Relaxed structures from a DFT study of O on Si's site at the single Shockley stacking fault (4,2) on (0001) in SiC (P63mc)

They can include metastable forms and reference structures, such as a clean host or a free molecule. Learned potentials proposed many of the starting structures, and made any amorphous part.

A guest at one site (C144OSi143), relaxed in r2SCAN:
288
Lattice="9.2357 -5.3322 0 0 10.6644 0 -1.5393 -0.8887 30.214" pbc="T T T"
Si 6.134 -0.013 0.008
Si 9.213 -0.009 -0.001
Si 7.667 2.656 0.006
Si 3.054 5.322 0.008
Si 6.132 5.314 0.006
Si 4.597 7.987 -0.001
Si 4.546 2.626 0.082
C 3.067 -0.256 1.804
C 1.311 2.787 1.804
C 4.613 -2.691 1.894
C 7.66 -2.678 1.89
C -0.018 -0.008 1.884
C 6.147 -0.009 1.902
C 7.673 2.666 1.899
C -0.025 5.344 1.894
C 3.065 5.331 1.902
C 6.143 5.315 1.899
C 1.51 7.976 1.889
C 4.576 2.644 2.07
Si 6.142 -3.568 2.52
Si 1.512 -0.906 2.509
Si 4.623 -0.908 2.522
Si 7.69 -0.899 2.517
Si -0.03 1.766 2.509
Si 7.685 4.439 2.519
Si 1.523 4.461 2.521
Si -0.021 7.107 2.52
Si 3.065 7.112 2.517
Si 6.169 1.754 2.556
Si 4.602 4.468 2.556
O 3.388 1.958 2.793
C 3.212 1.856 4.328
C 6.175 -3.543 4.409
C 1.557 -0.874 4.39
C 4.636 -0.881 4.406
C 7.714 -0.882 4.407
C 0.019 1.788 4.39
C 6.202 1.781 4.429
C 1.553 4.458 4.406
C 4.642 4.483 4.429
C 7.711 4.454 4.406
C 0.017 7.122 4.409
C 3.091 7.124 4.407
Si 1.591 0.92 4.944
Si 7.717 -4.433 5.029
Si 3.093 -1.762 5.027
Si 6.177 -1.768 5.033
Si 4.675 0.891 5.033
Si 7.73 0.893 5.044
Si 0.019 3.563 5.027
Si 3.108 3.606 5.032
Si 6.178 3.569 5.04
Si 1.555 6.236 5.033
Si 4.637 6.25 5.044
Si 0.018 8.903 5.029
C 7.719 -4.429 6.915
C 3.096 -1.763 6.916
C 6.176 -1.765 6.921
C 1.587 0.918 6.864
C 4.64 0.903 6.917
C 7.721 0.899 6.928
C 0.019 3.566 6.916
C 3.1 3.57 6.917
C 6.178 3.569 6.924
C 1.558 6.233 6.921
C 4.638 6.24 6.928
C 0.022 8.902 6.915
Si 7.716 -2.653 7.55
Si 0.033 0.021 7.525
Si 3.101 0.015 7.538
Si 1.562 2.68 7.538
Si 1.559 8.012 7.55
Si 4.635 -2.649 7.554
Si 6.18 0.012 7.553
Si 4.638 2.68 7.55
Si 7.718 2.68 7.552
Si 0.022 5.342 7.554
Si 3.098 5.349 7.553
Si 6.179 5.347 7.552
C 4.633 -2.653 9.446
C 7.712 -2.655 9.443
C 0.024 0.016 9.427
C 3.093 0.012 9.435
C 6.173 0.011 9.445
C 1.556 2.675 9.435
C 4.634 2.677 9.443
C 7.714 2.678 9.445
C 0.017 5.341 9.446
C 3.095 5.343 9.445
C 6.175 5.344 9.444
C 1.555 8.009 9.443
Si 7.716 -4.432 10.063
Si 3.093 -1.765 10.068
Si 6.172 -1.767 10.07
Si 1.557 0.901 10.065
Si 4.632 0.899 10.068
Si 7.712 0.9 10.07
Si 0.016 3.564 10.068
Si 3.093 3.564 10.068
Si 6.173 3.566 10.069
Si 1.554 6.231 10.07
Si 4.634 6.232 10.07
Si 0.018 8.901 10.063
C 7.709 -4.436 11.953
C 3.089 -1.768 11.956
C 6.168 -1.769 11.958
C 1.55 0.897 11.954
C 4.628 0.896 11.956
C 7.707 0.897 11.957
C 0.012 3.562 11.956
C 3.089 3.563 11.956
C 6.167 3.563 11.957
C 1.55 6.23 11.958
C 4.629 6.229 11.957
C 0.011 8.897 11.953
Si 6.168 -3.548 12.584
Si 1.549 -0.88 12.584
Si 4.628 -0.881 12.585
Si 7.707 -0.881 12.585
Si 0.011 1.785 12.584
Si 3.088 1.785 12.584
Si 6.167 1.785 12.584
Si 1.549 4.451 12.585
Si 4.627 4.451 12.584
Si 7.707 4.451 12.583
Si 0.01 7.119 12.584
Si 3.089 7.118 12.585
C 6.163 -3.55 14.473
C 1.544 -0.883 14.473
C 4.623 -0.884 14.473
C 7.702 -0.884 14.473
C 0.006 1.782 14.473
C 3.084 1.782 14.473
C 6.162 1.782 14.473
C 1.545 4.449 14.473
C 4.623 4.448 14.473
C 7.702 4.449 14.472
C 0.005 7.116 14.473
C 3.084 7.115 14.473
Si 4.623 -2.662 15.1
Si 7.701 -2.662 15.1
Si 0.004 0.004 15.1
Si 3.083 0.004 15.1
Si 6.162 0.004 15.101
Si 1.544 2.671 15.1
Si 4.622 2.67 15.101
Si 7.701 2.671 15.1
Si 0.005 5.337 15.1
Si 3.083 5.337 15.101
Si 6.162 5.337 15.1
Si 1.544 8.003 15.1
C 4.618 -2.664 16.989
C 7.696 -2.664 16.989
C 0 0.002 16.989
C 3.078 0.002 16.989
C 6.157 0.002 16.989
C 1.539 2.668 16.989
C 4.617 2.668 16.989
C 7.696 2.668 16.989
C 0 5.334 16.989
C 3.078 5.334 16.989
C 6.157 5.334 16.989
C 1.539 8 16.989
Si 7.695 -4.442 17.621
Si 3.077 -1.776 17.621
Si 6.156 -1.776 17.621
Si 1.538 0.89 17.621
Si 4.617 0.89 17.621
Si 7.695 0.89 17.621
Si -0.001 3.556 17.621
Si 3.077 3.556 17.621
Si 6.156 3.556 17.621
Si 1.538 6.222 17.621
Si 4.617 6.222 17.621
Si -0.001 8.888 17.621
C 7.69 -4.445 19.515
C 3.072 -1.779 19.515
C 6.151 -1.779 19.515
C 1.533 0.887 19.515
C 4.612 0.887 19.515
C 7.69 0.887 19.515
C -0.006 3.553 19.515
C 3.072 3.553 19.515
C 6.151 3.553 19.515
C 1.533 6.219 19.515
C 4.611 6.219 19.515
C -0.006 8.885 19.515
Si 4.611 -2.668 20.141
Si 7.69 -2.668 20.141
Si -0.007 -0.002 20.141
Si 3.072 -0.002 20.141
Si 6.15 -0.002 20.141
Si 1.532 2.664 20.141
Si 4.611 2.664 20.141
Si 7.689 2.664 20.141
Si -0.007 5.33 20.141
Si 3.071 5.33 20.141
Si 6.15 5.33 20.141
Si 1.533 7.996 20.141
C 4.606 -2.671 22.029
C 7.685 -2.67 22.029
C -0.011 -0.005 22.028
C 3.067 -0.005 22.029
C 6.144 -0.005 22.029
C 1.528 2.661 22.029
C 4.605 2.661 22.028
C 7.684 2.661 22.028
C -0.012 5.327 22.029
C 3.066 5.326 22.029
C 6.145 5.327 22.028
C 1.528 7.993 22.029
Si 6.145 -3.56 22.66
Si 1.527 -0.894 22.661
Si 4.604 -0.894 22.663
Si 7.682 -0.893 22.662
Si -0.012 1.773 22.661
Si 3.066 1.772 22.662
Si 6.143 1.772 22.662
Si 1.526 4.437 22.663
Si 4.604 4.437 22.662
Si 7.684 4.438 22.66
Si -0.013 7.105 22.66
Si 3.066 7.102 22.662
C 6.14 -3.564 24.552
C 1.523 -0.897 24.555
C 4.599 -0.897 24.557
C 7.676 -0.894 24.557
C -0.017 1.77 24.555
C 3.061 1.769 24.557
C 6.137 1.769 24.556
C 1.521 4.434 24.557
C 4.599 4.433 24.556
C 7.68 4.436 24.553
C -0.018 7.103 24.552
C 3.062 7.098 24.557
Si 4.601 -2.677 25.179
Si 7.677 -2.673 25.179
Si -0.017 -0.008 25.18
Si 3.06 -0.008 25.185
Si 6.134 -0.007 25.186
Si 1.522 2.656 25.185
Si 4.598 2.656 25.186
Si 7.676 2.657 25.177
Si -0.02 5.326 25.179
Si 3.06 5.319 25.186
Si 6.138 5.322 25.177
Si 1.522 7.988 25.179
C 4.599 -2.681 27.064
C 7.674 -2.675 27.065
C -0.021 -0.01 27.068
C 3.054 -0.01 27.076
C 6.126 -0.008 27.079
C 1.517 2.653 27.076
C 4.592 2.653 27.078
C 7.67 2.654 27.062
C -0.024 5.326 27.064
C 3.055 5.312 27.079
C 6.132 5.318 27.062
C 1.519 7.986 27.065
Si 7.669 -4.456 27.685
Si 3.062 -1.792 27.691
Si 6.134 -1.789 27.697
Si 1.515 0.876 27.706
Si 4.584 0.882 27.718
Si 7.67 0.88 27.695
Si 3.054 3.532 27.718
Si 6.133 3.543 27.695
Si -0.023 3.551 27.691
Si 1.516 6.21 27.697
Si 4.595 6.205 27.695
Si -0.026 8.873 27.685
C 7.661 -4.461 29.563
C 3.066 -1.793 29.569
C 6.134 -1.79 29.585
C 1.498 0.867 29.614
C 4.571 0.884 29.623
C 7.665 0.878 29.581
C 3.049 3.52 29.623
C 6.13 3.541 29.583
C -0.022 3.554 29.569
C 1.515 6.21 29.585
C 4.592 6.202 29.581
C -0.034 8.868 29.563
Si 6.131 -3.57 30.21
Si 1.511 -0.924 30.197
Si -0.047 1.774 30.197
Si 7.674 4.432 30.203
Si -0.028 7.097 30.21

A guest at one site (C144OSi143), relaxed in r2SCAN:
288
Lattice="9.2357 -5.3322 0 0 10.6644 0 -1.5393 -0.8887 30.214" pbc="T T T"
Si 9.234 -5.308 0.009
Si 4.613 -2.638 0.008
Si 7.695 -2.645 0.001
Si 6.159 0.024 0.009
Si 7.698 2.687 0.001
Si 0.002 5.36 -0.002
Si 6.155 5.36 -0.002
Si 1.544 8.026 0.008
Si 3.078 0.08 0.083
C 1.322 2.801 1.805
C 4.835 2.801 1.805
C 7.675 -2.652 1.896
C 4.608 -2.648 1.9
C -0.004 0.01 1.904
C 6.161 0.01 1.904
C 7.717 2.68 1.896
C 3.079 5.349 1.886
C -0.006 5.367 1.891
C 6.163 5.367 1.891
C 1.549 8.016 1.9
C 3.078 0.044 2.072
Si 6.151 -3.538 2.521
Si 7.703 -0.88 2.518
Si -0.021 1.78 2.523
Si 6.178 1.78 2.523
Si 1.536 4.473 2.51
Si 4.621 4.473 2.51
Si 7.689 4.452 2.518
Si 0.006 7.126 2.521
Si 3.079 7.119 2.52
Si 1.512 -0.89 2.558
Si 4.645 -0.889 2.558
O 3.078 1.416 2.794
C 3.078 1.62 4.33
C 6.156 -3.579 4.41
C 1.519 -0.932 4.431
C 4.638 -0.932 4.431
C 7.701 -0.91 4.409
C -0.004 1.755 4.408
C 6.161 1.755 4.408
C 1.541 4.419 4.391
C 4.616 4.419 4.391
C 7.691 4.423 4.409
C 0.001 7.086 4.41
C 3.079 7.089 4.408
Si 3.078 3.492 4.945
Si 7.693 -4.468 5.035
Si 3.079 -1.805 5.042
Si 6.172 -1.811 5.046
Si 1.511 0.835 5.034
Si 4.646 0.835 5.034
Si 7.7 0.864 5.035
Si 0.004 3.532 5.029
Si 6.153 3.532 5.029
Si 1.542 6.195 5.031
Si 4.615 6.195 5.031
Si -0.015 8.853 5.046
C 7.697 -4.469 6.923
C 3.078 -1.805 6.926
C 6.162 -1.807 6.93
C 1.539 0.86 6.919
C 4.618 0.86 6.919
C 7.696 0.863 6.923
C 0.002 3.53 6.918
C 3.078 3.496 6.865
C 6.155 3.53 6.918
C 1.54 6.192 6.917
C 4.617 6.192 6.917
C -0.005 8.858 6.93
Si 1.54 2.636 7.54
Si 4.617 2.636 7.54
Si 3.079 5.29 7.526
Si 4.618 -2.695 7.554
Si 7.7 -2.692 7.556
Si -0.003 -0.028 7.555
Si 3.079 -0.027 7.552
Si 6.16 -0.028 7.555
Si 7.692 2.64 7.556
Si 0 5.306 7.551
Si 6.157 5.306 7.551
Si 1.539 7.97 7.554
C 4.618 -2.69 9.446
C 7.698 -2.688 9.448
C 0 -0.022 9.447
C 3.078 -0.022 9.445
C 6.157 -0.022 9.447
C 1.541 2.644 9.437
C 4.616 2.644 9.437
C 7.694 2.644 9.448
C -0.001 5.31 9.444
C 3.078 5.301 9.428
C 6.158 5.31 9.444
C 1.539 7.975 9.446
Si 7.697 -4.465 10.072
Si 3.078 -1.799 10.071
Si 6.157 -1.799 10.072
Si 1.54 0.869 10.069
Si 4.617 0.869 10.069
Si 7.696 0.868 10.072
Si 0.002 3.534 10.069
Si 3.078 3.531 10.067
Si 6.155 3.534 10.069
Si 1.541 6.196 10.065
Si 4.616 6.196 10.065
Si 0 8.865 10.072
C 7.696 -4.46 11.959
C 3.078 -1.793 11.958
C 6.157 -1.794 11.959
C 1.539 0.873 11.957
C 4.618 0.873 11.958
C 7.697 0.872 11.959
C 0.001 3.538 11.958
C 3.078 3.538 11.956
C 6.156 3.538 11.958
C 1.541 6.203 11.955
C 4.616 6.203 11.955
C 0 8.871 11.959
Si 6.156 -3.571 12.585
Si 1.539 -0.903 12.586
Si 4.618 -0.903 12.586
Si 7.697 -0.904 12.586
Si 0 1.762 12.586
Si 3.078 1.763 12.586
Si 6.157 1.762 12.586
Si 1.54 4.428 12.585
Si 4.617 4.428 12.585
Si 7.696 4.428 12.586
Si 0.001 7.094 12.585
Si 3.078 7.094 12.585
C 6.156 -3.565 14.474
C 1.539 -0.898 14.475
C 4.618 -0.898 14.475
C 7.697 -0.899 14.475
C 0 1.768 14.475
C 3.078 1.768 14.475
C 6.157 1.768 14.475
C 1.54 4.434 14.474
C 4.617 4.434 14.474
C 7.696 4.433 14.475
C 0.001 7.099 14.474
C 3.079 7.1 14.474
Si 4.618 -2.675 15.102
Si 7.696 -2.675 15.102
Si 0 -0.009 15.102
Si 3.078 -0.009 15.102
Si 6.157 -0.009 15.102
Si 1.539 2.657 15.102
Si 4.618 2.657 15.102
Si 7.697 2.657 15.102
Si 0 5.323 15.102
Si 3.079 5.323 15.102
Si 6.157 5.323 15.102
Si 1.539 7.99 15.102
C 4.618 -2.669 16.99
C 7.696 -2.67 16.99
C 0 -0.003 16.99
C 3.078 -0.003 16.99
C 6.157 -0.003 16.99
C 1.539 2.663 16.99
C 4.618 2.663 16.99
C 7.697 2.663 16.99
C 0 5.329 16.99
C 3.079 5.329 16.99
C 6.157 5.329 16.99
C 1.539 7.995 16.99
Si 7.696 -4.446 17.623
Si 3.078 -1.78 17.623
Si 6.157 -1.78 17.623
Si 1.539 0.886 17.623
Si 4.618 0.886 17.623
Si 7.696 0.886 17.623
Si 0 3.552 17.623
Si 3.079 3.553 17.623
Si 6.157 3.552 17.623
Si 1.539 6.219 17.623
Si 4.618 6.219 17.623
Si 0 8.885 17.623
C 7.696 -4.44 19.517
C 3.078 -1.774 19.516
C 6.157 -1.774 19.517
C 1.539 0.892 19.517
C 4.618 0.892 19.517
C 7.696 0.892 19.517
C 0 3.558 19.517
C 3.079 3.558 19.517
C 6.157 3.558 19.517
C 1.539 6.225 19.516
C 4.618 6.225 19.517
C 0 8.891 19.516
Si 4.618 -2.661 20.143
Si 7.696 -2.662 20.143
Si 0 0.004 20.143
Si 3.078 0.004 20.143
Si 6.157 0.005 20.143
Si 1.539 2.67 20.142
Si 4.618 2.67 20.143
Si 7.696 2.671 20.143
Si 0 5.337 20.142
Si 3.078 5.337 20.142
Si 6.157 5.337 20.143
Si 1.539 8.003 20.142
C 4.617 -2.655 22.03
C 7.696 -2.657 22.03
C 0 0.01 22.03
C 3.078 0.01 22.03
C 6.157 0.01 22.031
C 1.539 2.676 22.03
C 4.618 2.676 22.03
C 7.697 2.677 22.03
C 0 5.343 22.03
C 3.078 5.343 22.03
C 6.157 5.343 22.031
C 1.539 8.009 22.03
Si 6.155 -3.543 22.664
Si 1.539 -0.877 22.664
Si 4.617 -0.877 22.664
Si 7.697 -0.878 22.662
Si 0 1.788 22.663
Si 3.079 1.788 22.663
Si 6.159 1.789 22.664
Si 1.539 4.454 22.662
Si 4.617 4.455 22.662
Si 7.697 4.455 22.664
Si 0 7.122 22.663
Si 3.078 7.122 22.663
C 6.153 -3.537 24.558
C 1.539 -0.872 24.559
C 4.617 -0.87 24.559
C 7.698 -0.872 24.554
C -0.001 1.793 24.557
C 3.079 1.793 24.557
C 6.161 1.795 24.558
C 1.539 4.459 24.555
C 4.617 4.46 24.554
C 7.697 4.462 24.559
C 0.001 7.129 24.557
C 3.077 7.129 24.557
Si 4.614 -2.646 25.188
Si 7.695 -2.649 25.181
Si 0.001 0.018 25.187
Si 3.077 0.018 25.187
Si 6.16 0.017 25.181
Si 1.539 2.682 25.181
Si 4.619 2.683 25.181
Si 7.7 2.687 25.188
Si 6.154 5.35 25.181
Si 0.001 5.351 25.179
Si 3.078 5.351 25.179
Si 1.539 8.018 25.188
C 4.611 -2.638 27.081
C 7.694 -2.645 27.067
C 0.002 0.024 27.078
C 3.076 0.024 27.078
C 6.162 0.021 27.066
C 1.539 2.687 27.069
C 4.62 2.687 27.067
C 7.703 2.694 27.081
C 0.001 5.358 27.063
C 3.077 5.358 27.063
C 6.152 5.354 27.066
C 1.539 8.024 27.079
Si 7.69 -4.424 27.692
Si 6.157 -1.754 27.699
Si 3.07 -1.747 27.719
Si 1.539 0.914 27.708
Si 4.624 0.908 27.692
Si 7.7 0.913 27.697
Si -0.001 3.582 27.687
Si 3.079 3.582 27.687
Si 6.157 3.578 27.699
Si 1.539 6.245 27.697
Si 4.614 6.246 27.697
Si 0.009 8.917 27.719
C 7.688 -4.427 29.57
C 6.158 -1.754 29.587
C 0.017 -1.737 29.624
C 3.061 -1.737 29.624
C 1.539 0.933 29.616
C 4.627 0.905 29.57
C 7.702 0.919 29.583
C -0.001 3.591 29.564
C 3.08 3.591 29.564
C 6.156 3.579 29.587
C 1.539 6.248 29.585
C 4.613 6.251 29.583
Si -0.018 1.817 30.198
Si 3.097 1.817 30.198
Si 1.539 4.466 30.205

A guest at one site (C144OSi143), relaxed in r2SCAN:
288
Lattice="9.2357 -5.3322 0 0 10.6644 0 -1.5393 -0.8887 30.214" pbc="T T T"
Si 4.608 -2.655 -0.003
Si 0.005 5.318 -0.003
C 4.829 2.788 1.81
C 7.705 -2.662 1.889
C 4.589 -2.605 1.894
C -0.033 -0.019 1.887
C 6.159 0.009 1.891
C 2.956 0.122 1.861
C 1.584 2.498 1.861
C 7.725 2.647 1.894
C 0.039 5.277 1.894
C 3.088 5.329 1.891
C 6.155 5.366 1.894
C 1.547 8.003 1.889
O 2.747 1.586 2.316
Si 6.148 -3.519 2.519
Si 1.496 -0.886 2.524
Si 7.703 -0.894 2.52
Si 4.582 -0.794 2.527
Si -0.019 1.739 2.524
Si 6.179 1.774 2.53
Si 1.603 4.365 2.527
Si 7.679 4.433 2.518
Si 4.626 4.463 2.53
Si 0.026 7.084 2.519
Si 3.078 7.117 2.52
C 6.155 -3.544 4.407
C 1.532 -0.886 4.408
C 4.611 -0.871 4.409
C 7.701 -0.889 4.407
C -0.001 1.77 4.408
C 6.166 1.776 4.416
C 1.552 4.428 4.409
C 7.691 4.44 4.407
C 4.622 4.452 4.416
C 0.008 7.102 4.407
C 3.081 7.114 4.407
C 3.086 1.782 4.683
Si 7.692 -4.445 5.035
Si 3.075 -1.77 5.034
Si 6.156 -1.769 5.032
Si 7.703 0.886 5.039
Si 0.005 3.548 5.034
Si 6.156 3.554 5.041
Si 1.546 6.215 5.032
Si 4.619 6.228 5.039
Si -0.003 8.884 5.035
Si 1.53 0.883 5.056
Si 4.638 0.89 5.062
Si 3.09 3.571 5.062
C 7.694 -4.445 6.924
C 3.078 -1.774 6.923
C 6.158 -1.774 6.923
C 1.527 0.881 6.949
C 7.701 0.887 6.927
C 0.003 3.553 6.923
C 6.157 3.555 6.929
C 1.543 6.22 6.923
C 4.619 6.226 6.927
C -0.002 8.885 6.924
C 4.633 0.885 6.954
C 3.083 3.569 6.954
Si 4.619 -2.662 7.557
Si 7.697 -2.667 7.554
Si -0.007 -0.004 7.566
Si 3.079 0.002 7.563
Si 6.166 -0.003 7.57
Si 1.541 2.665 7.563
Si 4.62 2.667 7.568
Si 7.697 2.664 7.558
Si 0.005 5.331 7.557
Si 3.081 5.341 7.57
Si 6.156 5.333 7.558
Si 1.539 7.999 7.554
C 7.697 -2.667 9.449
C 1.539 7.999 9.449
C 4.619 -2.664 9.451
C -0.004 -0.003 9.458
C 3.079 0 9.456
C 6.163 -0.002 9.46
C 1.54 2.667 9.456
C 4.62 2.667 9.459
C 7.697 2.665 9.452
C 0.003 5.332 9.451
C 3.08 5.338 9.46
C 6.156 5.333 9.452
Si 7.695 -4.444 10.078
Si 3.079 -1.777 10.077
Si 6.159 -1.778 10.079
Si 1.538 0.888 10.078
Si 4.62 0.888 10.079
Si 7.7 0.888 10.079
Si 0.001 3.555 10.077
Si 3.079 3.557 10.079
Si 6.158 3.555 10.079
Si 1.54 6.223 10.079
Si 4.619 6.224 10.079
Si -0.001 8.886 10.078
C 7.696 -4.443 11.965
C 3.079 -1.778 11.964
C 6.158 -1.779 11.966
C 1.539 0.888 11.965
C 4.619 0.888 11.966
C 7.698 0.889 11.966
C 0 3.555 11.964
C 3.079 3.555 11.966
C 6.158 3.555 11.966
C 1.539 6.222 11.966
C 4.619 6.222 11.966
C 0 8.886 11.965
Si 6.157 -3.555 12.593
Si 1.539 -0.889 12.591
Si 4.618 -0.889 12.591
Si 7.697 -0.889 12.592
Si 0 1.777 12.591
Si 3.079 1.777 12.591
Si 6.158 1.777 12.591
Si 1.539 4.444 12.591
Si 4.618 4.444 12.591
Si 7.697 4.444 12.592
Si 0 7.11 12.593
Si 3.079 7.11 12.592
C 6.157 -3.555 14.48
C 1.539 -0.889 14.479
C 4.618 -0.889 14.479
C 7.696 -0.889 14.479
C 0 1.777 14.479
C 3.078 1.777 14.479
C 6.157 1.777 14.479
C 1.539 4.443 14.479
C 4.618 4.443 14.479
C 7.696 4.443 14.479
C 0 7.109 14.48
C 3.078 7.109 14.479
Si 4.618 -2.667 15.105
Si 7.696 -2.666 15.105
Si 0 0 15.104
Si 3.078 0 15.104
Si 6.157 0 15.104
Si 1.539 2.666 15.104
Si 4.618 2.666 15.104
Si 7.696 2.666 15.105
Si 0 5.332 15.105
Si 3.078 5.332 15.104
Si 6.157 5.332 15.105
Si 1.539 7.998 15.105
C 4.617 -2.667 16.992
C 7.696 -2.667 16.992
C -0.001 -0.001 16.992
C 3.078 -0.001 16.992
C 6.156 -0.001 16.992
C 1.539 2.666 16.992
C 4.617 2.666 16.992
C 7.696 2.666 16.992
C -0.001 5.332 16.992
C 3.078 5.332 16.992
C 6.157 5.332 16.992
C 1.539 7.998 16.992
Si 7.696 -4.444 17.622
Si 3.078 -1.778 17.622
Si 6.156 -1.778 17.622
Si 1.539 0.888 17.622
Si 4.617 0.888 17.622
Si 7.696 0.888 17.622
Si -0.001 3.554 17.622
Si 3.078 3.554 17.622
Si 6.156 3.554 17.622
Si 1.539 6.22 17.622
Si 4.617 6.22 17.622
Si -0.001 8.886 17.622
C 7.695 -4.444 19.515
C 3.077 -1.778 19.515
C 6.156 -1.778 19.515
C 1.538 0.888 19.515
C 4.617 0.888 19.515
C 7.695 0.888 19.515
C -0.001 3.554 19.515
C 3.077 3.554 19.515
C 6.156 3.554 19.515
C 1.538 6.22 19.515
C 4.617 6.22 19.515
C -0.001 8.886 19.515
Si 4.617 -2.667 20.138
Si 7.695 -2.667 20.139
Si -0.001 -0.001 20.139
Si 3.077 -0.001 20.138
Si 6.156 -0.001 20.138
Si 1.538 2.665 20.138
Si 4.617 2.665 20.138
Si 7.695 2.665 20.139
Si -0.001 5.332 20.138
Si 3.077 5.331 20.138
Si 6.156 5.331 20.139
Si 1.538 7.997 20.139
C 4.616 -2.667 22.025
C 7.694 -2.667 22.025
C -0.002 -0.001 22.025
C 3.077 -0.001 22.025
C 6.156 -0.001 22.025
C 1.537 2.665 22.025
C 4.616 2.665 22.024
C 7.695 2.665 22.026
C -0.002 5.331 22.025
C 3.077 5.332 22.025
C 6.155 5.331 22.026
C 1.537 7.997 22.025
Si 6.155 -3.556 22.657
Si 1.537 -0.89 22.656
Si 4.617 -0.89 22.656
Si 7.695 -0.89 22.656
Si -0.002 1.776 22.656
Si 3.077 1.776 22.655
Si 6.155 1.776 22.655
Si 1.538 4.443 22.656
Si 4.616 4.442 22.655
Si 7.694 4.442 22.657
Si -0.002 7.108 22.657
Si 3.077 7.109 22.656
C 1.537 -0.89 24.548
C 4.617 -0.89 24.548
C 7.696 -0.891 24.549
C -0.003 1.776 24.548
C 3.076 1.776 24.547
C 6.155 1.775 24.547
C 1.538 4.443 24.548
C 4.615 4.442 24.547
C 3.077 7.11 24.549
C 6.154 -3.556 24.551
C 7.693 4.442 24.55
C -0.003 7.108 24.551
Si 4.615 -2.667 25.175
Si 7.694 -2.668 25.174
Si -0.002 -0.001 25.172
Si 3.077 -0.002 25.17
Si 6.157 -0.002 25.172
Si 1.537 2.666 25.17
Si 4.615 2.665 25.171
Si 7.692 2.663 25.174
Si -0.002 5.33 25.175
Si 3.077 5.333 25.172
Si 6.153 5.33 25.174
Si 1.537 7.997 25.174
C 4.614 -2.666 27.064
C 7.693 -2.669 27.063
C -0.002 -0.001 27.06
C 3.079 -0.002 27.055
C 6.159 -0.004 27.058
C 1.538 2.667 27.055
C 4.614 2.664 27.057
C 7.69 2.662 27.061
C -0.001 5.329 27.064
C 3.076 5.335 27.058
C 6.15 5.329 27.061
C 1.535 7.997 27.063
Si 7.69 -4.449 27.683
Si 3.074 -1.776 27.688
Si 6.155 -1.778 27.69
Si 1.543 0.891 27.675
Si 4.62 0.885 27.68
Si 7.695 0.884 27.691
Si -0.001 3.55 27.688
Si 3.077 3.559 27.68
Si 6.15 3.551 27.689
Si 1.538 6.219 27.69
Si 4.613 6.222 27.691
Si -0.008 8.884 27.683
C 7.688 -4.452 29.566
C 3.068 -1.77 29.58
C 6.154 -1.778 29.58
C 1.552 0.896 29.563
C 4.624 0.882 29.559
C 7.698 0.88 29.582
C 0.001 3.542 29.58
C 6.146 3.549 29.579
C 3.077 3.563 29.559
C 1.537 6.219 29.58
C 4.611 6.226 29.582
C -0.012 8.884 29.566
Si 6.156 -3.555 30.206
Si 1.519 -0.87 30.178
Si 4.614 -0.883 30.208
Si 0.006 1.75 30.178
Si 3.096 1.787 30.193
Si 6.156 1.768 30.211
Si 1.542 4.437 30.208
Si 4.609 4.447 30.211
Si 7.683 4.436 30.205
Si -0.001 7.108 30.206
